Relaxed structures from a DFT study of CH3CH2CH3 adsorbed on Rh(211)

They can include metastable forms and reference structures, such as a clean host or a free molecule. Learned potentials proposed many of the starting structures, and made any amorphous part.

A slab (C3H8Rh72), relaxed in rev-vdW-DF2 with the first 36 atoms held:
83
Lattice="10.4379 0 0 -2.0876 10.227 0 0 0 25" pbc="T T F"
Rh 9.394 0.852 6
Rh 7.307 2.557 6
Rh 5.219 4.261 6
Rh 3.131 5.966 6
Rh 1.044 7.67 6
Rh -1.044 9.375 6
Rh 3.479 0 6.778
Rh 1.392 1.704 6.778
Rh -0.696 3.409 6.778
Rh 7.654 5.114 6.778
Rh 5.567 6.818 6.778
Rh 3.479 8.523 6.778
Rh 5.915 0.852 7.556
Rh 3.827 2.557 7.556
Rh 1.74 4.261 7.556
Rh -0.348 5.966 7.556
Rh 8.002 7.67 7.556
Rh 5.915 9.375 7.556
Rh 0 0 8.334
Rh 8.35 1.704 8.334
Rh 6.263 3.409 8.334
Rh 4.175 5.114 8.334
Rh 2.088 6.818 8.334
Rh 0 8.523 8.334
Rh 2.436 0.852 9.112
Rh 0.348 2.557 9.112
Rh 8.698 4.261 9.112
Rh 6.611 5.966 9.112
Rh 4.523 7.67 9.112
Rh 2.436 9.375 9.112
Rh 6.959 0 9.89
Rh 4.871 1.704 9.89
Rh 2.783 3.409 9.89
Rh 0.696 5.114 9.89
Rh -1.392 6.818 9.89
Rh 6.959 8.523 9.89
Rh 9.383 0.837 10.657
Rh 7.295 2.542 10.657
Rh 5.206 4.247 10.658
Rh 3.12 5.952 10.656
Rh 1.033 7.657 10.657
Rh -1.055 9.361 10.657
Rh 1.374 1.68 11.394
Rh 9.724 3.386 11.393
Rh 7.636 5.091 11.392
Rh 5.547 6.794 11.393
Rh 3.459 8.499 11.395
Rh 1.373 10.202 11.395
Rh 5.91 0.852 12.187
Rh 3.834 2.546 12.19
Rh 1.741 4.257 12.176
Rh -0.349 5.964 12.176
Rh 8 7.669 12.176
Rh 5.906 9.376 12.182
Rh 10.434 -0.001 13.042
Rh 8.351 1.709 13.036
Rh 6.269 3.412 13.033
Rh 4.176 5.109 13.042
Rh 2.086 6.815 13.042
Rh -0.003 8.52 13.044
Rh 2.419 0.842 13.691
Rh 0.335 2.547 13.692
Rh 8.692 4.253 13.692
Rh 6.605 5.954 13.692
Rh 4.516 7.651 13.691
Rh 2.425 9.358 13.69
Rh 4.828 1.677 14.434
Rh 2.732 3.371 14.41
Rh 0.66 5.07 14.412
Rh 9.01 6.773 14.414
Rh 6.928 8.47 14.41
Rh 4.856 10.171 14.414
H 4.511 1.22 16.378
H 4.737 10.213 16.477
H 5.932 2.291 16.843
H 2.546 8.959 16.77
C 5.323 1.425 17.14
C 6.151 0.168 17.366
C 3.224 9.15 17.619
H 3.853 8.259 17.75
H 4.749 1.706 18.037
H 6.865 0.338 18.19
H 2.609 9.273 18.524

A slab (C3H8Rh72), relaxed in rev-vdW-DF2 with the first 36 atoms held:
83
Lattice="10.4379 0 0 -2.0876 10.227 0 0 0 25" pbc="T T F"
Rh 9.394 0.852 6
Rh 7.307 2.557 6
Rh 5.219 4.261 6
Rh 3.131 5.966 6
Rh 1.044 7.67 6
Rh -1.044 9.375 6
Rh 3.479 0 6.778
Rh 1.392 1.704 6.778
Rh -0.696 3.409 6.778
Rh 7.654 5.114 6.778
Rh 5.567 6.818 6.778
Rh 3.479 8.523 6.778
Rh 5.915 0.852 7.556
Rh 3.827 2.557 7.556
Rh 1.74 4.261 7.556
Rh -0.348 5.966 7.556
Rh 8.002 7.67 7.556
Rh 5.915 9.375 7.556
Rh 0 0 8.334
Rh 8.35 1.704 8.334
Rh 6.263 3.409 8.334
Rh 4.175 5.114 8.334
Rh 2.088 6.818 8.334
Rh 0 8.523 8.334
Rh 2.436 0.852 9.112
Rh 0.348 2.557 9.112
Rh 8.698 4.261 9.112
Rh 6.611 5.966 9.112
Rh 4.523 7.67 9.112
Rh 2.436 9.375 9.112
Rh 6.959 0 9.89
Rh 4.871 1.704 9.89
Rh 2.783 3.409 9.89
Rh 0.696 5.114 9.89
Rh -1.392 6.818 9.89
Rh 6.959 8.523 9.89
Rh 9.38 0.838 10.656
Rh 7.295 2.544 10.656
Rh 5.208 4.248 10.657
Rh 3.121 5.952 10.656
Rh 1.033 7.654 10.656
Rh -1.057 9.359 10.656
Rh 1.373 1.682 11.393
Rh 9.722 3.388 11.395
Rh 7.633 5.091 11.397
Rh 5.549 6.793 11.397
Rh 3.462 8.498 11.395
Rh 1.374 10.205 11.393
Rh 5.916 0.85 12.175
Rh 3.827 2.556 12.175
Rh 1.737 4.262 12.175
Rh -0.362 5.971 12.189
Rh 7.998 7.665 12.198
Rh 5.923 9.363 12.189
Rh 0.007 0.005 13.029
Rh 8.351 1.702 13.042
Rh 6.261 3.407 13.044
Rh 4.174 5.112 13.044
Rh 2.085 6.819 13.042
Rh 0.003 8.53 13.03
Rh 2.431 0.846 13.693
Rh 0.343 2.542 13.692
Rh 8.692 4.242 13.692
Rh 6.601 5.954 13.695
Rh 4.506 7.66 13.692
Rh 2.422 9.367 13.692
Rh 4.835 1.661 14.413
Rh 2.748 3.365 14.413
Rh 0.671 5.053 14.405
Rh 9.04 6.773 14.439
Rh 6.916 8.508 14.439
Rh 4.817 10.19 14.405
H 7.911 9.626 16.35
H -0.501 7.962 16.354
H 8.778 6.527 16.473
H 6.725 8.214 16.473
C -1.083 7.315 17.04
C 7.388 8.933 17.037
H -0.36 6.752 17.647
H 6.697 9.536 17.643
C 8.383 8.139 17.879
H -1.478 8.841 18.504
H 7.837 7.477 18.57

A slab (C3H8Rh72), relaxed in rev-vdW-DF2 with the first 36 atoms held:
83
Lattice="10.4379 0 0 -2.0876 10.227 0 0 0 25" pbc="T T F"
Rh 9.394 0.852 6
Rh 7.307 2.557 6
Rh 5.219 4.261 6
Rh 3.131 5.966 6
Rh 1.044 7.67 6
Rh -1.044 9.375 6
Rh 3.479 0 6.778
Rh 1.392 1.704 6.778
Rh -0.696 3.409 6.778
Rh 7.654 5.114 6.778
Rh 5.567 6.818 6.778
Rh 3.479 8.523 6.778
Rh 5.915 0.852 7.556
Rh 3.827 2.557 7.556
Rh 1.74 4.261 7.556
Rh -0.348 5.966 7.556
Rh 8.002 7.67 7.556
Rh 5.915 9.375 7.556
Rh 0 0 8.334
Rh 8.35 1.704 8.334
Rh 6.263 3.409 8.334
Rh 4.175 5.114 8.334
Rh 2.088 6.818 8.334
Rh 0 8.523 8.334
Rh 2.436 0.852 9.112
Rh 0.348 2.557 9.112
Rh 8.698 4.261 9.112
Rh 6.611 5.966 9.112
Rh 4.523 7.67 9.112
Rh 2.436 9.375 9.112
Rh 6.959 0 9.89
Rh 4.871 1.704 9.89
Rh 2.783 3.409 9.89
Rh 0.696 5.114 9.89
Rh -1.392 6.818 9.89
Rh 6.959 8.523 9.89
Rh 9.383 0.838 10.657
Rh 7.296 2.542 10.655
Rh 5.208 4.248 10.656
Rh 3.12 5.953 10.656
Rh 1.032 7.657 10.656
Rh -1.056 9.36 10.658
Rh 1.372 1.68 11.394
Rh 9.723 3.384 11.393
Rh 7.635 5.09 11.393
Rh 5.547 6.794 11.396
Rh 3.46 8.498 11.395
Rh 1.371 10.203 11.393
Rh 5.913 0.848 12.175
Rh 3.824 2.554 12.175
Rh 1.738 4.258 12.176
Rh -0.352 5.964 12.176
Rh 7.996 7.671 12.184
Rh 5.916 9.37 12.181
Rh 0 0 13.039
Rh 8.351 1.702 13.04
Rh 6.261 3.404 13.039
Rh 4.171 5.109 13.033
Rh 2.083 6.815 13.041
Rh -0.003 8.522 13.041
Rh 2.427 0.843 13.693
Rh 0.34 2.547 13.693
Rh 8.691 4.247 13.692
Rh 6.606 5.947 13.693
Rh 4.507 7.662 13.696
Rh 2.423 9.365 13.692
Rh 4.833 1.662 14.412
Rh 2.748 3.366 14.415
Rh 0.661 5.068 14.412
Rh 9.02 6.765 14.412
Rh 6.927 8.477 14.428
Rh 4.824 10.196 14.408
H 6.076 5.371 16.146
H 4.259 7.124 16.066
H 6.66 7.868 16.48
H 4.531 4.736 16.746
C 5.326 5.469 16.958
C 4.782 6.89 17.021
C 5.862 7.934 17.27
H 5.465 8.96 17.272
H 4.008 6.969 17.805
H 5.823 5.183 17.899
H 6.393 7.764 18.221

A slab (C3H8Rh72), relaxed in rev-vdW-DF2 with the first 36 atoms held:
83
Lattice="10.4379 0 0 -2.0876 10.227 0 0 0 25" pbc="T T F"
Rh 9.394 0.852 6
Rh 7.307 2.557 6
Rh 5.219 4.261 6
Rh 3.131 5.966 6
Rh 1.044 7.67 6
Rh -1.044 9.375 6
Rh 3.479 0 6.778
Rh 1.392 1.704 6.778
Rh -0.696 3.409 6.778
Rh 7.654 5.114 6.778
Rh 5.567 6.818 6.778
Rh 3.479 8.523 6.778
Rh 5.915 0.852 7.556
Rh 3.827 2.557 7.556
Rh 1.74 4.261 7.556
Rh -0.348 5.966 7.556
Rh 8.002 7.67 7.556
Rh 5.915 9.375 7.556
Rh 0 0 8.334
Rh 8.35 1.704 8.334
Rh 6.263 3.409 8.334
Rh 4.175 5.114 8.334
Rh 2.088 6.818 8.334
Rh 0 8.523 8.334
Rh 2.436 0.852 9.112
Rh 0.348 2.557 9.112
Rh 8.698 4.261 9.112
Rh 6.611 5.966 9.112
Rh 4.523 7.67 9.112
Rh 2.436 9.375 9.112
Rh 6.959 0 9.89
Rh 4.871 1.704 9.89
Rh 2.783 3.409 9.89
Rh 0.696 5.114 9.89
Rh -1.392 6.818 9.89
Rh 6.959 8.523 9.89
Rh 9.382 0.838 10.655
Rh 7.294 2.544 10.655
Rh 5.207 4.248 10.657
Rh 3.12 5.952 10.657
Rh 1.033 7.656 10.656
Rh -1.054 9.359 10.656
Rh 1.373 1.682 11.394
Rh 9.723 3.386 11.394
Rh 7.634 5.091 11.395
Rh 5.546 6.794 11.396
Rh 3.461 8.498 11.396
Rh 1.373 10.203 11.395
Rh 5.917 0.845 12.18
Rh 3.826 2.555 12.176
Rh 1.739 4.26 12.176
Rh -0.351 5.966 12.176
Rh 7.992 7.672 12.186
Rh 5.914 9.367 12.185
Rh 0.002 0.003 13.031
Rh 8.352 1.707 13.029
Rh 6.261 3.407 13.043
Rh 4.173 5.112 13.044
Rh 2.086 6.816 13.043
Rh -0.002 8.522 13.042
Rh 2.425 0.844 13.693
Rh 0.341 2.548 13.695
Rh 8.69 4.249 13.692
Rh 6.602 5.952 13.693
Rh 4.513 7.661 13.695
Rh 2.424 9.364 13.692
Rh 4.828 1.663 14.411
Rh 2.747 3.365 14.415
Rh 0.659 5.069 14.412
Rh 9.017 6.762 14.41
Rh 6.952 8.489 14.432
Rh 4.829 10.208 14.416
H 9.821 1.559 16.235
H 7.601 9.25 16.241
H 7.548 0.47 16.376
H 6.22 8.413 17.104
C 6.915 9.266 17.138
C 8.288 0.379 17.224
C 9.232 1.572 17.168
H 8.685 2.526 17.201
H 9.939 1.551 18.013
H 7.601 9.109 17.987
H 7.662 0.413 18.131

A slab (C3H8Rh72), relaxed in rev-vdW-DF2 with the first 36 atoms held:
83
Lattice="10.4379 0 0 -2.0876 10.227 0 0 0 25" pbc="T T F"
Rh 9.394 0.852 6
Rh 7.307 2.557 6
Rh 5.219 4.261 6
Rh 3.131 5.966 6
Rh 1.044 7.67 6
Rh -1.044 9.375 6
Rh 3.479 0 6.778
Rh 1.392 1.704 6.778
Rh -0.696 3.409 6.778
Rh 7.654 5.114 6.778
Rh 5.567 6.818 6.778
Rh 3.479 8.523 6.778
Rh 5.915 0.852 7.556
Rh 3.827 2.557 7.556
Rh 1.74 4.261 7.556
Rh -0.348 5.966 7.556
Rh 8.002 7.67 7.556
Rh 5.915 9.375 7.556
Rh 0 0 8.334
Rh 8.35 1.704 8.334
Rh 6.263 3.409 8.334
Rh 4.175 5.114 8.334
Rh 2.088 6.818 8.334
Rh 0 8.523 8.334
Rh 2.436 0.852 9.112
Rh 0.348 2.557 9.112
Rh 8.698 4.261 9.112
Rh 6.611 5.966 9.112
Rh 4.523 7.67 9.112
Rh 2.436 9.375 9.112
Rh 6.959 0 9.89
Rh 4.871 1.704 9.89
Rh 2.783 3.409 9.89
Rh 0.696 5.114 9.89
Rh -1.392 6.818 9.89
Rh 6.959 8.523 9.89
Rh 9.383 0.837 10.657
Rh 7.295 2.542 10.658
Rh 5.206 4.247 10.658
Rh 3.12 5.952 10.656
Rh 1.033 7.657 10.657
Rh -1.055 9.361 10.657
Rh 1.373 1.68 11.394
Rh 9.724 3.386 11.393
Rh 7.636 5.091 11.392
Rh 5.547 6.794 11.393
Rh 3.458 8.499 11.395
Rh 1.373 10.202 11.395
Rh 5.909 0.852 12.187
Rh 3.833 2.546 12.189
Rh 1.741 4.257 12.176
Rh -0.349 5.964 12.176
Rh 8 7.669 12.176
Rh 5.906 9.377 12.183
Rh 10.434 -0.001 13.042
Rh 8.35 1.709 13.037
Rh 6.268 3.413 13.033
Rh 4.176 5.109 13.042
Rh 2.086 6.814 13.042
Rh -0.003 8.52 13.044
Rh 2.418 0.842 13.691
Rh 0.335 2.547 13.692
Rh 8.692 4.253 13.692
Rh 6.605 5.954 13.692
Rh 4.516 7.65 13.691
Rh 2.425 9.358 13.69
Rh 4.828 1.677 14.434
Rh 2.732 3.371 14.41
Rh 0.66 5.07 14.412
Rh 9.01 6.773 14.414
Rh 6.928 8.47 14.411
Rh 4.854 10.17 14.415
H 4.479 1.227 16.37
H 4.68 10.179 16.484
H 2.463 8.965 16.738
H 5.914 2.269 16.86
C 5.286 1.411 17.142
C 6.089 0.138 17.368
C 3.135 9.134 17.597
H 3.744 8.229 17.726
H 4.706 1.695 18.035
H 6.794 0.287 18.203
H 2.51 9.26 18.496
